Relaxed structures from a DFT study of F in place of O at the 180° domain wall on (11-20) in R3c LiNbO3

They can include metastable forms and reference structures, such as a clean host or a free molecule. Learned potentials proposed many of the starting structures, and made any amorphous part.

The defect with the wall at one place (FLi44Nb44O131, charge +1), relaxed in r2SCAN+rVV10:
220
Lattice="9.2254 2.9541 0 -9.2254 5.9081 0 4.6119 1.4767 28.1051" pbc="T T T"
O -1.567 2.252 0.287
O 3.059 4.887 0.332
O -6.179 5.205 0.288
O -1.553 7.841 0.332
O 3.152 2.037 0.623
O -1.461 4.991 0.622
Nb -2.807 3.51 1.307
Nb 4.102 3.525 1.253
Li 0.196 3.565 1.325
Li 7.064 3.569 1.299
Nb -7.421 6.466 1.307
Li -4.416 6.519 1.327
Nb -0.512 6.48 1.252
Li 2.45 6.523 1.3
O 5.472 4.978 1.954
O 0.86 7.932 1.953
O 5.46 2.269 2.205
O 0.846 5.222 2.205
O 0.877 1.924 2.263
O -3.735 4.878 2.263
O -1.422 3.387 2.822
O -6.035 6.341 2.822
O 3.181 3.747 2.92
O -1.432 6.7 2.92
O 7.789 3.502 3.162
O 3.176 6.455 3.162
Nb -0.524 2.031 3.83
Li 2.489 2.07 3.818
Nb -5.136 4.985 3.829
Li -2.124 5.024 3.818
Nb 1.777 4.989 3.839
Li 4.763 4.982 3.84
Nb -2.835 7.943 3.84
Li 0.15 7.936 3.841
O 0.877 3.487 4.503
O -3.736 6.441 4.502
O 0.877 0.773 4.739
O -3.735 3.727 4.739
O 5.513 3.391 4.83
O 0.899 6.345 4.83
O 3.206 4.868 5.385
O -1.407 7.821 5.386
O -1.429 2.249 5.477
O -6.041 5.204 5.477
O 3.183 2.01 5.713
O -1.429 4.963 5.713
Nb -2.83 3.508 6.386
Li 0.183 3.546 6.398
Nb 4.083 3.512 6.375
Li 7.07 3.505 6.375
Nb -7.442 6.461 6.386
Li -4.431 6.499 6.398
Nb -0.529 6.465 6.376
Li 2.456 6.458 6.375
O 5.483 4.978 7.053
O 0.871 7.932 7.053
O 5.487 2.268 7.295
O 0.875 5.223 7.296
O 0.885 1.909 7.394
O -3.728 4.863 7.394
O -1.429 3.4 7.953
O 3.154 3.744 8.01
O -6.041 6.353 7.953
O -1.459 6.699 8.011
O 7.779 3.499 8.262
O 3.166 6.454 8.262
Nb -0.501 2.033 8.909
Li 2.504 2.086 8.889
Nb -5.114 4.986 8.909
Li -2.11 5.04 8.889
Li 4.758 5.044 8.917
Li 0.145 7.998 8.915
Nb 1.796 5.001 8.964
Nb -2.819 7.955 8.961
O 0.846 3.512 9.592
O -3.767 6.467 9.593
O 5.367 3.408 9.884
O 9.966 3.726 9.928
O 0.754 6.362 9.884
O 5.352 6.681 9.928
O 3.077 4.843 10.516
O -1.536 7.798 10.518
O 7.687 5.167 10.556
O 3.074 8.12 10.557
O 2.974 2.105 10.847
O -1.64 5.061 10.847
Li 1.325 3.54 11.536
Li 8.283 3.526 11.512
Nb -2.589 3.562 11.452
Nb 4.322 3.596 11.508
Nb -7.203 6.515 11.45
Li -3.289 6.497 11.54
Li 3.673 6.478 11.514
Nb -0.294 6.554 11.505
O 5.259 5.082 12.177
O 0.647 8.035 12.178
O 0.67 1.887 12.43
O -3.942 4.842 12.435
O 5.237 2.227 12.491
O 0.625 5.179 12.488
O 2.927 3.714 13.042
O -1.683 6.669 13.047
O -1.688 3.351 13.151
O -6.299 6.305 13.152
O 7.558 3.606 13.388
O 2.946 6.558 13.392
Li 3.618 2.081 14.03
Li -0.996 5.032 14.03
Nb 2.019 5.066 14.021
Nb 8.95 5.082 14.035
Nb -2.584 8.02 14.033
Nb 4.337 8.044 14.037
Li 5.953 5.093 14.053
Li 1.341 8.048 14.058
O 0.606 3.633 14.719
O -4.001 6.587 14.726
O 5.239 3.398 14.969
O 0.625 6.356 14.965
O 9.818 3.738 15.074
O 5.193 6.687 15.078
O 7.517 5.197 15.626
O 2.902 8.15 15.631
O 2.903 4.835 15.69
O -1.707 7.817 15.696
O 2.92 2.143 15.943
O -1.701 5.105 15.937
Li 8.269 3.583 16.55
Li 3.612 6.491 16.496
Li 1.323 3.61 16.59
Nb 4.329 3.594 16.595
Nb 6.638 6.541 16.582
Li -3.298 6.558 16.626
Nb -0.286 6.55 16.595
Nb 2.025 9.494 16.594
O 5.194 5.111 17.283
O 0.589 8.071 17.282
O 9.843 4.904 17.536
O 5.221 7.863 17.54
O 5.172 2.241 17.635
O 0.563 5.205 17.601
O 2.87 3.741 18.169
O -1.756 6.698 18.17
O 7.503 6.355 18.26
O 2.915 9.32 18.271
O 7.544 3.654 18.449
O 2.89 6.566 18.434
Li 3.589 2.139 19.143
Nb 6.652 2.19 19.123
Li -1.083 5.104 19.141
Nb 4.157 7.84 19.063
Nb 1.943 4.992 19.201
Li 5.912 5.102 19.179
Nb 8.929 5.084 19.153
Li 1.197 8.049 19.179
O 0.597 3.652 19.869
F -4.044 6.568 19.887
O 5.198 3.366 20.056
O 0.589 6.37 20.054
O 5.176 6.714 20.149
O 9.79 3.751 20.151
O 7.482 5.213 20.707
O 2.89 8.171 20.712
O 2.921 4.904 20.78
O -1.732 7.835 20.777
O 2.892 2.163 21.037
O -1.731 5.123 21.038
Nb 4.327 3.58 21.738
Li 8.232 3.604 21.71
Nb -0.29 6.546 21.724
Li 3.636 6.565 21.733
Nb 6.636 6.556 21.731
Nb 2.023 9.509 21.727
Li 1.316 3.569 21.783
Li -3.261 6.529 21.771
O 5.219 5.104 22.368
O 0.598 8.066 22.37
O 9.822 4.858 22.627
O 5.206 7.812 22.625
O 5.208 2.239 22.693
O 0.592 5.205 22.688
O 2.892 3.737 23.243
O -1.721 6.691 23.251
O 7.541 6.359 23.36
O 2.925 9.313 23.36
O 7.524 3.636 23.598
O 2.913 6.591 23.599
Li 3.643 2.141 24.27
Nb 6.644 2.132 24.287
Li 5.922 5.035 24.289
Li -0.966 5.097 24.265
Nb 2.026 5.09 24.283
Nb 8.943 5.068 24.292
Li 1.306 7.991 24.285
Nb 4.331 8.025 24.293
O 0.637 3.608 24.93
O -3.976 6.563 24.935
O 5.228 3.354 25.168
O 0.618 6.308 25.169
O 9.846 3.717 25.276
O 5.234 6.673 25.274
O 7.543 5.182 25.833
O 2.931 8.136 25.832
O 2.974 4.843 25.885
O -1.637 7.799 25.891
O 12.176 5.084 26.144
O 7.564 8.038 26.144
Li 1.364 3.526 26.806
Li 8.244 3.544 26.784
Nb 11.238 3.598 26.814
Li -3.249 6.48 26.81
Li 3.63 6.496 26.781
Nb 6.626 6.553 26.814
Nb 4.327 3.563 26.868
Nb -0.285 6.516 26.871
O 5.277 5.062 27.472
O 0.666 8.015 27.474
O 5.379 2.215 27.764
O 9.993 4.845 27.803
O 0.767 5.168 27.764
O 5.381 7.8 27.803

The defect with the wall at one place (FLi44Nb44O131, charge +1), relaxed in r2SCAN+rVV10:
220
Lattice="9.2254 2.9541 0 -9.2254 5.9081 0 4.6119 1.4767 28.1051" pbc="T T T"
O -1.579 2.276 0.301
O 3.036 4.905 0.341
O -6.192 5.229 0.303
O -1.577 7.86 0.342
O 3.137 2.057 0.631
O -1.477 5.013 0.631
Nb 4.087 3.555 1.235
Nb -0.525 6.51 1.233
Nb -2.825 3.521 1.292
Li 0.172 3.577 1.319
Li 7.05 3.594 1.297
Nb -7.434 6.471 1.29
Li -4.439 6.528 1.323
Li 2.44 6.545 1.296
O 5.464 4.99 1.962
O 0.85 7.944 1.963
O 5.439 2.275 2.219
O 0.826 5.23 2.215
O 0.871 1.938 2.272
O -3.741 4.89 2.277
O -1.431 3.403 2.828
O -6.046 6.357 2.832
O 3.185 3.767 2.935
O -1.429 6.721 2.937
O 7.777 3.514 3.177
O 3.164 6.466 3.172
Nb -0.523 2.051 3.806
Li 2.493 2.086 3.814
Nb -5.144 5.005 3.817
Li -2.121 5.037 3.814
Nb 1.772 4.988 3.818
Li 4.77 4.978 3.838
Nb -2.839 7.934 3.821
Li 0.157 7.931 3.842
O 0.892 3.484 4.503
O -3.727 6.438 4.511
O 0.872 0.761 4.75
O -3.743 3.719 4.754
O 5.531 3.384 4.863
O 0.905 6.334 4.859
O 3.206 4.874 5.41
O -1.405 7.829 5.415
O -1.406 2.282 5.475
O -6.021 5.209 5.481
O 3.198 2.013 5.722
O -1.423 4.974 5.727
Li 7.111 3.58 6.282
Li 2.454 6.487 6.334
Nb -2.832 3.523 6.379
Li 0.176 3.507 6.375
Nb 4.086 3.53 6.365
Nb -7.442 6.474 6.379
Li -4.43 6.468 6.41
Nb -0.528 6.484 6.378
O 5.529 4.96 7.068
O 0.908 7.909 7.067
O 5.502 2.208 7.325
O 0.88 5.168 7.321
O 0.935 1.912 7.386
O -3.674 4.877 7.42
O -1.373 3.377 7.955
O 3.221 3.717 8.044
O -5.972 6.327 7.954
O -1.417 6.657 8.056
O 7.832 3.505 8.219
O 3.178 6.419 8.233
Nb 6.567 2.228 8.847
Li 2.579 2.013 8.925
Nb -5.153 4.927 8.907
Li -2.091 4.977 8.925
Nb 1.795 4.986 8.938
Nb -0.446 2.124 8.984
Li 4.812 4.966 8.963
Li 0.303 7.929 8.964
O 0.901 3.465 9.653
F -3.686 6.46 9.674
O 10.134 3.701 9.839
O 5.526 6.707 9.841
O 5.547 3.356 9.932
O 0.935 6.321 9.936
O 3.242 4.858 10.491
O -1.391 7.808 10.496
O 7.803 5.168 10.564
O 3.23 8.144 10.563
O 3.229 1.994 10.822
O -1.394 4.955 10.821
Nb 4.087 3.514 11.514
Li 7.089 3.506 11.517
Nb -0.524 6.47 11.51
Li 2.493 6.467 11.494
Nb 6.396 6.49 11.521
Nb 1.789 9.431 11.508
Li 0.185 3.546 11.567
Li -4.466 6.495 11.557
O 5.504 4.968 12.152
O 0.9 7.913 12.156
O 5.517 2.259 12.409
O 0.902 5.212 12.412
O 0.907 1.911 12.473
O -3.709 4.878 12.478
O -1.392 3.38 13.027
O -6.005 6.334 13.037
O 3.183 3.712 13.143
O -1.427 6.667 13.144
O 7.811 3.48 13.383
O 3.2 6.434 13.383
Li 2.463 2.02 14.049
Li -2.144 4.975 14.053
Nb 1.781 5.003 14.075
Li 4.801 5.036 14.073
Nb 8.699 4.981 14.066
Nb 4.08 7.938 14.071
Nb -2.831 7.952 14.077
Li 0.192 7.987 14.069
O 0.862 3.508 14.715
O -3.751 6.461 14.72
O 10.107 3.762 14.954
O 5.496 6.716 14.952
O 5.49 3.398 15.058
O 0.878 6.354 15.06
O 3.182 4.888 15.617
O -1.432 7.843 15.617
O 7.751 5.228 15.669
O 3.136 8.179 15.676
O 3.16 2.032 15.928
O -1.452 4.987 15.928
Nb 4.099 3.517 16.596
Li 0.135 3.59 16.59
Li 7.096 3.574 16.565
Li -4.477 6.543 16.595
Nb -0.514 6.472 16.598
Li 2.482 6.526 16.568
Nb 11.009 3.552 16.654
Nb 6.397 6.506 16.652
O 5.448 5.007 17.256
O 0.833 7.963 17.259
O 9.958 4.902 17.548
O 5.346 7.855 17.548
O 5.343 2.271 17.588
O 0.731 5.226 17.587
O 3.053 3.708 18.221
O 7.681 6.342 18.176
O -1.56 6.661 18.221
O 3.067 9.296 18.177
O 7.574 3.603 18.512
O 2.96 6.557 18.513
Nb 2.012 5.067 19.142
Nb -2.601 8.021 19.141
Li 3.661 2.071 19.188
Li -0.952 5.024 19.189
Li 5.916 5.029 19.215
Nb 8.921 5.082 19.194
Li 1.303 7.982 19.216
Nb 4.308 8.036 19.195
O 0.64 3.616 19.842
O -3.972 6.569 19.843
O 5.265 3.371 20.094
O 0.652 6.325 20.095
O 9.848 3.716 20.152
O 5.235 6.67 20.153
O 7.535 5.207 20.711
O 2.922 8.161 20.712
O 2.93 4.848 20.81
O -1.682 7.802 20.809
O 2.935 2.138 21.052
O -1.678 5.092 21.052
Li 1.348 3.612 21.729
Nb 4.335 3.605 21.728
Li 8.235 3.569 21.707
Nb 11.248 3.608 21.718
Li 3.622 6.524 21.707
Li -3.264 6.566 21.73
Nb -0.278 6.559 21.728
Nb 6.635 6.562 21.718
O 5.234 5.107 22.392
O 0.621 8.062 22.391
O 9.847 4.867 22.628
O 5.234 7.821 22.628
O 5.211 2.249 22.719
O 0.599 5.203 22.72
O 2.905 3.726 23.275
O -1.708 6.681 23.275
O 7.539 6.344 23.367
O 2.926 9.298 23.367
O 7.54 3.631 23.603
O 2.927 6.585 23.603
Li 3.654 2.135 24.265
Nb 6.639 2.128 24.265
Li 5.927 5.048 24.287
Li -0.96 5.089 24.264
Nb 2.028 5.081 24.264
Nb 8.941 5.087 24.274
Li 1.316 8.003 24.286
Nb 4.328 8.04 24.274
O 0.627 3.617 24.942
O -3.986 6.571 24.942
O 5.235 3.372 25.185
O 0.623 6.327 25.185
O 9.838 3.731 25.284
O 5.226 6.686 25.283
O 7.539 5.195 25.843
O 2.927 8.149 25.843
O 2.956 4.85 25.9
O -1.657 7.803 25.901
O 12.169 5.095 26.152
O 7.556 8.049 26.152
Li 1.351 3.55 26.806
Li 8.22 3.554 26.778
Nb 11.223 3.607 26.798
Li -3.261 6.504 26.804
Nb -0.297 6.547 26.85
Li 3.607 6.508 26.778
Nb 6.612 6.561 26.798
Nb 4.314 3.593 26.852
O 5.263 5.083 27.481
O 0.651 8.036 27.483
O 5.355 2.232 27.773
O 9.983 4.868 27.819
O 0.742 5.186 27.773
O 5.369 7.823 27.818

The defect with the wall at one place (FLi44Nb44O131, charge +1), relaxed in r2SCAN+rVV10:
220
Lattice="9.2254 2.9541 0 -9.2254 5.9081 0 4.6119 1.4767 28.1051" pbc="T T T"
O -1.589 2.274 0.302
O 3.03 4.905 0.341
O -6.201 5.229 0.303
O -1.582 7.858 0.341
O 3.126 2.056 0.63
O -1.486 5.009 0.631
Nb 4.082 3.551 1.234
Nb -0.531 6.503 1.238
Nb -2.828 3.515 1.291
Li 0.174 3.576 1.322
Li 7.042 3.587 1.294
Nb -7.441 6.469 1.29
Li -4.44 6.529 1.321
Li 2.428 6.542 1.295
O 5.452 4.992 1.962
O 0.84 7.946 1.962
O 5.432 2.277 2.212
O 0.821 5.232 2.215
O 0.859 1.936 2.277
O -3.753 4.89 2.277
O -1.443 3.403 2.833
O -6.056 6.358 2.833
O 3.168 3.766 2.929
O -1.443 6.721 2.93
O 7.768 3.517 3.168
O 3.155 6.472 3.168
Nb -0.535 2.049 3.808
Li 2.478 2.087 3.81
Nb -5.147 5.004 3.809
Li -2.136 5.042 3.809
Nb 1.768 4.987 3.826
Li 4.748 4.982 3.838
Nb -2.85 7.945 3.824
Li 0.137 7.937 3.833
O 0.871 3.491 4.508
O -3.742 6.446 4.509
O 0.86 0.77 4.749
O -3.753 3.726 4.748
O 5.506 3.395 4.841
O 0.894 6.349 4.842
O 3.198 4.874 5.396
O -1.416 7.832 5.396
O -1.427 2.263 5.486
O -6.039 5.215 5.487
O 3.175 2.014 5.72
O -1.44 4.973 5.718
Nb -2.829 3.497 6.366
Li 0.181 3.539 6.385
Nb 4.082 3.519 6.365
Li 7.066 3.514 6.372
Nb -7.441 6.449 6.366
Li -4.429 6.497 6.39
Nb -0.53 6.479 6.355
Li 2.461 6.467 6.369
O 5.488 4.976 7.06
O 0.877 7.927 7.061
O 5.485 2.264 7.309
O 0.87 5.209 7.302
O 0.892 1.904 7.402
O -3.722 4.858 7.407
O -1.426 3.403 7.963
O 3.166 3.749 8.019
O -6.04 6.354 7.967
O -1.448 6.699 8.017
O 7.783 3.5 8.268
O 3.165 6.452 8.277
Nb -0.489 2.039 8.883
Li 2.516 2.093 8.886
Nb -5.102 4.994 8.891
Li -2.092 5.043 8.881
Nb 1.792 4.995 8.944
Li 4.764 5.026 8.915
Li 0.156 7.985 8.922
Nb -2.803 7.935 8.952
O 0.858 3.503 9.595
O -3.756 6.456 9.604
O 5.387 3.392 9.907
O 0.767 6.349 9.902
O 9.965 3.719 9.953
O 5.338 6.664 9.957
O 3.086 4.811 10.529
O -1.52 7.793 10.519
O 7.701 5.165 10.555
O 3.084 8.116 10.562
O -1.637 5.053 10.847
O 2.987 2.093 10.854
Nb -2.576 3.546 11.434
Li 3.678 6.438 11.417
Nb -7.194 6.503 11.44
Li 1.334 3.549 11.526
Li 8.331 3.527 11.459
Nb 4.327 3.595 11.5
Nb -0.294 6.55 11.514
Li -3.304 6.495 11.562
O 5.264 5.07 12.196
O 0.656 8.031 12.192
O 0.689 1.902 12.449
O 5.208 2.201 12.539
O -3.935 4.854 12.451
O 0.603 5.168 12.496
O -1.714 6.677 13.044
O 2.91 3.72 13.051
O -1.685 3.352 13.154
O -6.275 6.319 13.166
O 7.594 3.615 13.333
O 2.942 6.529 13.319
Nb 4.173 7.842 13.941
Li 3.594 2.096 14.015
Nb 6.66 2.184 13.998
Li -1.08 5.058 14.019
Nb 8.946 5.085 14.033
Nb 1.956 4.985 14.076
Li 5.949 5.122 14.073
Li 1.242 8.065 14.078
O 0.624 3.638 14.762
F -4.015 6.548 14.783
O 5.237 3.363 14.948
O 0.628 6.364 14.943
O 9.798 3.742 15.057
O 5.189 6.712 15.057
O 7.498 5.196 15.602
O 2.9 8.152 15.606
O 2.929 4.881 15.669
O -1.727 7.805 15.663
O 2.917 2.151 15.923
O -1.705 5.11 15.925
Nb 4.34 3.577 16.613
Li 8.242 3.587 16.592
Li -3.248 6.531 16.646
Nb -0.277 6.543 16.598
Nb 6.645 6.545 16.605
Li 3.645 6.551 16.616
Nb 2.031 9.498 16.601
Li 1.328 3.573 16.662
O 5.217 5.102 17.256
O 0.593 8.066 17.257
O 9.837 4.869 17.516
O 5.223 7.824 17.515
O 5.215 2.242 17.585
O 0.599 5.208 17.581
O 2.903 3.733 18.146
O -1.709 6.687 18.155
O 2.909 9.304 18.248
O 7.525 6.35 18.25
O 7.522 3.636 18.495
O 2.91 6.591 18.496
Li 3.625 2.112 19.163
Li -0.984 5.069 19.158
Nb 2.031 5.073 19.164
Li 5.938 5.061 19.163
Nb 8.953 5.061 19.166
Nb -2.577 8.024 19.168
Li 1.321 8.017 19.159
Nb 4.341 8.019 19.168
O 0.609 3.632 19.816
O -4.005 6.588 19.822
O 5.213 3.391 20.058
O 0.602 6.345 20.06
O 9.83 3.725 20.156
O 5.218 6.68 20.154
O 7.525 5.204 20.729
O 2.912 8.159 20.728
O 2.92 4.874 20.799
O -1.691 7.83 20.806
O 2.907 2.154 21.054
O -1.704 5.108 21.053
Li 1.332 3.577 21.721
Nb 4.34 3.584 21.72
Li 8.255 3.588 21.72
Li -3.28 6.532 21.724
Nb -0.272 6.538 21.722
Li 3.642 6.54 21.718
Nb 6.648 6.54 21.718
Nb 2.034 9.494 21.719
O 5.224 5.104 22.38
O 0.613 8.057 22.382
O 9.83 4.861 22.633
O 5.218 7.816 22.632
O 5.217 2.241 22.7
O 0.604 5.194 22.701
O 2.907 3.732 23.266
O -1.706 6.685 23.268
O 7.534 6.352 23.374
O 2.922 9.306 23.375
O 7.528 3.634 23.607
O 2.916 6.587 23.606
Li 3.644 2.134 24.27
Li 5.92 5.044 24.284
Li -0.969 5.087 24.27
Nb 2.029 5.076 24.266
Nb 8.939 5.082 24.276
Nb -2.585 8.03 24.267
Li 1.308 7.998 24.285
Nb 4.326 8.036 24.274
O 0.626 3.619 24.938
O -3.987 6.572 24.938
O 5.224 3.367 25.179
O 0.612 6.322 25.179
O 9.832 3.727 25.285
O 5.219 6.681 25.285
O 7.533 5.193 25.846
O 2.92 8.147 25.846
O 2.953 4.85 25.899
O -1.66 7.804 25.899
O 12.161 5.095 26.153
O 7.548 8.05 26.153
Li 1.344 3.543 26.805
Nb 4.311 3.587 26.849
Li 8.222 3.553 26.78
Nb 11.222 3.602 26.801
Li -3.27 6.497 26.805
Nb -0.301 6.541 26.849
Li 3.609 6.508 26.781
Nb 6.607 6.557 26.8
O 5.257 5.078 27.482
O 0.644 8.032 27.481
O 5.348 2.23 27.772
O 9.973 4.866 27.816
O 0.735 5.184 27.772
O 5.36 7.819 27.816

The defect with the wall at one place (FLi44Nb44O131, charge +1), relaxed in r2SCAN+rVV10:
220
Lattice="9.2254 2.9541 0 -9.2254 5.9081 0 4.6119 1.4767 28.1051" pbc="T T T"
O -1.58 2.27 0.295
O 3.033 4.905 0.342
O -6.192 5.224 0.296
O -1.579 7.859 0.342
O 3.131 2.055 0.629
O -1.482 5.009 0.629
Nb 4.083 3.552 1.237
Nb -0.531 6.505 1.239
Nb -2.825 3.521 1.299
Li 0.168 3.573 1.323
Li 7.046 3.591 1.296
Nb -7.439 6.476 1.299
Li -4.445 6.528 1.322
Li 2.432 6.546 1.294
O 5.458 4.988 1.959
O 0.846 7.942 1.958
O 5.429 2.276 2.216
O 0.817 5.23 2.216
O 0.862 1.934 2.267
O -3.752 4.889 2.267
O -1.438 3.402 2.826
O -6.051 6.357 2.826
O 3.171 3.77 2.934
O -1.442 6.724 2.934
O 7.764 3.513 3.171
O 3.15 6.469 3.171
Nb -0.542 2.047 3.823
Nb 6.37 2.039 3.826
Li 2.48 2.087 3.814
Nb -5.154 5.002 3.821
Li -2.134 5.041 3.811
Nb 1.76 4.991 3.825
Li 4.756 4.984 3.832
Li 0.143 7.94 3.83
O 0.871 3.491 4.505
O -3.743 6.445 4.507
O 0.86 0.769 4.738
O -3.754 3.723 4.735
O 5.494 3.39 4.852
O 0.881 6.345 4.852
O 3.183 4.885 5.415
O -1.43 7.84 5.416
O -1.431 2.268 5.475
O -6.044 5.221 5.476
O 3.175 2.024 5.729
O -1.441 4.981 5.724
Nb 1.76 0.573 6.38
Nb -2.859 3.534 6.38
Li 0.144 3.532 6.383
Nb 4.069 3.541 6.371
Li 7.065 3.552 6.374
Li -4.47 6.485 6.391
Nb -0.541 6.495 6.363
Li 2.458 6.502 6.375
O 5.494 4.972 7.06
O 0.88 7.925 7.063
O 5.48 2.25 7.321
O 0.865 5.199 7.313
O 0.885 1.92 7.383
O -3.731 4.874 7.384
O -1.42 3.397 7.942
O -6.034 6.345 7.95
O 3.189 3.733 8.055
O -1.428 6.684 8.052
O 7.79 3.497 8.282
O 3.177 6.445 8.285
Li 2.462 2.039 8.932
Nb -0.539 2.054 8.918
Nb -5.159 5.002 8.94
Li -2.156 4.986 8.93
Nb 1.776 4.978 8.926
Li 4.798 5.021 8.943
Nb -2.824 7.917 8.927
Li 0.188 7.972 8.955
O 0.871 3.494 9.615
O -3.748 6.45 9.623
O 10.099 3.745 9.87
O 5.482 6.7 9.865
O 5.511 3.381 9.981
O 0.888 6.336 9.969
O 3.185 4.877 10.528
O -1.421 7.842 10.518
O 7.767 5.239 10.57
O 3.146 8.174 10.584
O 3.167 2.027 10.831
O -1.456 4.987 10.823
Nb 4.126 3.52 11.441
Li 7.131 3.58 11.383
Li 2.433 6.492 11.409
Nb 11.015 3.537 11.517
Li 0.137 3.565 11.474
Li -4.458 6.518 11.51
Nb -0.509 6.473 11.463
Nb 6.406 6.482 11.515
O 5.463 4.995 12.176
O 0.846 7.956 12.168
O 0.766 1.943 12.463
O 5.323 2.225 12.535
O -3.839 4.897 12.467
O 0.727 5.208 12.496
O -1.514 3.38 13.071
O 3.06 3.698 13.11
O -6.11 6.336 13.089
O -1.563 6.659 13.11
O 7.617 3.592 13.338
O 2.969 6.501 13.33
Li 3.673 2.069 14.049
Nb 6.659 2.153 13.986
Nb 4.134 7.822 13.953
Nb 1.939 4.918 14.052
Li -1.026 5.039 14.06
Li 5.874 5.041 14.134
Nb 8.898 5.064 14.067
Li 1.165 7.975 14.115
O 0.657 3.599 14.776
F -3.968 6.535 14.788
O 5.28 3.333 14.98
O 9.823 3.709 15.036
O 0.665 6.315 14.98
O 5.22 6.696 15.042
O 7.512 5.196 15.568
O 2.927 8.155 15.568
O 2.949 4.866 15.673
O -1.703 7.781 15.678
O 2.938 2.136 15.917
O -1.678 5.092 15.925
Nb 4.338 3.591 16.622
Li 8.227 3.565 16.598
Nb -0.27 6.548 16.609
Li 3.625 6.528 16.605
Li -3.244 6.558 16.647
Nb 6.635 6.568 16.608
Nb 2.032 9.51 16.597
Li 1.343 3.591 16.678
O 5.237 5.099 17.26
O 0.618 8.06 17.26
O 9.851 4.859 17.502
O 5.238 7.819 17.505
O 5.21 2.243 17.601
O 0.595 5.201 17.604
O 2.904 3.726 18.15
O 7.539 6.337 18.234
O -1.707 6.677 18.163
O 2.925 9.293 18.229
O 7.532 3.629 18.491
O 2.921 6.584 18.49
Li 3.639 2.111 19.159
Li -0.97 5.064 19.156
Nb 2.032 5.075 19.167
Li 5.953 5.052 19.166
Nb 8.961 5.054 19.166
Nb -2.575 8.021 19.168
Li 1.332 8.011 19.163
Nb 4.347 8.011 19.173
O 0.616 3.619 19.818
O -4 6.577 19.823
O 5.221 3.387 20.063
O 9.84 3.718 20.147
O 0.612 6.341 20.064
O 5.229 6.674 20.145
O 7.535 5.202 20.72
O 2.921 8.157 20.718
O 2.925 4.873 20.8
O -1.687 7.828 20.806
O 2.914 2.149 21.049
O -1.698 5.103 21.049
Li 1.34 3.575 21.727
Nb 4.345 3.582 21.725
Li 8.256 3.584 21.721
Li -3.272 6.53 21.73
Nb -0.27 6.536 21.728
Li 3.645 6.536 21.722
Nb 6.657 6.538 21.721
Nb 2.041 9.494 21.722
O 5.234 5.102 22.377
O 0.622 8.054 22.379
O 9.838 4.854 22.629
O 5.225 7.809 22.628
O 5.22 2.238 22.7
O 0.607 5.191 22.7
O 2.91 3.731 23.263
O -1.702 6.684 23.265
O 7.546 6.351 23.371
O 2.933 9.304 23.37
O 7.533 3.633 23.605
O 2.92 6.587 23.605
Li 3.652 2.137 24.272
Li 5.922 5.035 24.288
Li -0.96 5.091 24.274
Nb 2.033 5.077 24.273
Nb 8.947 5.076 24.278
Nb -2.58 8.032 24.273
Li 1.311 7.989 24.288
Nb 4.335 8.03 24.276
O 0.636 3.61 24.938
O -3.977 6.564 24.937
O 5.229 3.359 25.178
O 0.616 6.313 25.178
O 9.839 3.721 25.282
O 5.227 6.675 25.282
O 7.541 5.192 25.844
O 2.929 8.146 25.843
O 2.964 4.848 25.896
O -1.649 7.803 25.896
O 12.165 5.091 26.151
O 7.552 8.046 26.152
Li 1.354 3.539 26.81
Li 8.227 3.551 26.783
Nb 11.226 3.6 26.801
Li -3.26 6.493 26.81
Li 3.614 6.505 26.783
Nb 6.612 6.555 26.801
Nb 4.317 3.58 26.859
Nb -0.295 6.534 26.86
O 5.265 5.074 27.481
O 0.652 8.028 27.48
O 5.358 2.223 27.768
O 9.975 4.86 27.816
O 0.746 5.177 27.769
O 5.363 7.813 27.815
